Relaxed point defects in InTaO4 (Pbcn)

Each is one defect in a periodic cell, named by the atoms that it adds and removes. Nearby atoms may have rearranged, and its site needn't be the most stable one. Unless it was free, the lattice is the bulk crystal's, which may come from another functional.

One O vacancy (In16O63Ta16), relaxed in r2SCAN:
95
Lattice="0 0 10.1439 -9.1182 0 -15.2158 -9.1182 -12.3737 -15.2158" pbc="T T T"
O -14.761 -9.916 -23.177
O -17.069 -11.552 -22.321
Ta -15.945 -10.206 -21.559
O -14.842 -11.544 -20.772
O -14.871 -8.658 -20.632
O -12.598 -9.894 -19.976
O -12.565 -6.999 -19.805
In -13.644 -11.499 -19.012
Ta -13.653 -8.352 -19.032
In -11.405 -5.298 -19.024
O -14.779 -9.933 -18.082
O -12.504 -8.658 -17.451
O -12.586 -5.379 -17.285
O -12.502 -11.562 -17.222
In -11.44 -7.064 -16.509
Ta -11.342 -10.256 -16.428
Ta -15.83 -10.012 -16.397
O -14.94 -11.556 -15.773
O -10.243 -5.369 -15.743
O -10.234 -11.496 -15.575
O -14.879 -8.618 -15.578
O -10.339 -8.644 -15.538
O -10.23 -2.487 -15.549
O -12.634 -9.895 -14.89
O -12.567 -7.026 -14.724
In -13.691 -11.532 -13.98
Ta -9.143 -8.379 -13.976
In -11.385 -5.326 -13.967
Ta -13.609 -8.36 -13.856
In -8.742 -11.493 -13.666
O -10.226 -7.016 -13.179
O -10.216 -9.883 -12.971
O -10.347 -3.723 -13.009
O -7.927 -8.687 -12.366
O -8.034 -2.492 -12.389
O -12.485 -8.603 -12.329
O -12.526 -11.531 -12.198
O -12.56 -5.381 -12.202
O -8.045 -5.328 -12.231
In -6.919 -6.983 -11.465
In -9.024 -0.783 -11.509
Ta -11.37 -10.229 -11.417
In -11.342 -7.029 -11.392
Ta -9.135 -3.957 -11.425
O -10.29 -11.547 -10.614
O -10.218 -5.339 -10.629
O -10.178 -2.404 -10.489
O -10.319 -8.658 -10.449
O -8.053 -9.943 -9.86
O -7.934 -3.72 -9.828
O -8.013 -7.041 -9.669
O -7.956 -0.831 -9.666
In -9.105 -11.538 -8.864
Ta -9.14 -8.367 -8.866
In -6.849 -5.328 -8.887
Ta -6.863 -2.182 -8.87
O -10.236 -7.017 -8.109
O -5.683 -7.031 -8.118
O -5.74 -0.822 -8.109
O -10.316 -3.706 -7.954
O -10.203 -9.933 -7.9
O -5.776 -3.731 -7.935
O -7.925 -8.667 -7.308
O -8.06 -2.447 -7.293
O -8.021 -5.369 -7.133
Ta -9.128 -4.007 -6.359
Ta -4.549 -4.026 -6.368
In -4.559 -0.865 -6.352
In -6.851 -7.062 -6.348
In -9.171 -0.83 -6.271
O -5.675 -5.374 -5.589
O -5.627 -2.479 -5.407
O -8.032 -9.887 -4.772
O -7.929 -3.727 -4.783
O -3.347 -3.708 -4.787
O -8.025 -7.024 -4.586
O -7.92 -0.875 -4.614
O -3.393 -0.814 -4.586
In -6.847 -5.324 -3.838
Ta -6.812 -2.208 -3.837
O -5.697 -7.027 -3.044
O -5.758 -0.807 -3.04
O -5.759 -3.737 -2.886
O -3.488 -2.488 -2.25
Ta -4.565 -4.025 -1.271
In -4.584 -0.899 -1.298
O -5.699 -5.378 -0.515
O -5.666 -2.486 -0.333
O -3.402 -3.775 0.293
O -3.438 -0.829 0.454
Ta -2.299 -2.172 1.259
O -1.275 -0.882 2.053
O -3.52 -2.487 2.835
Ta -2.262 -2.161 6.315
O -1.182 -0.819 7.149
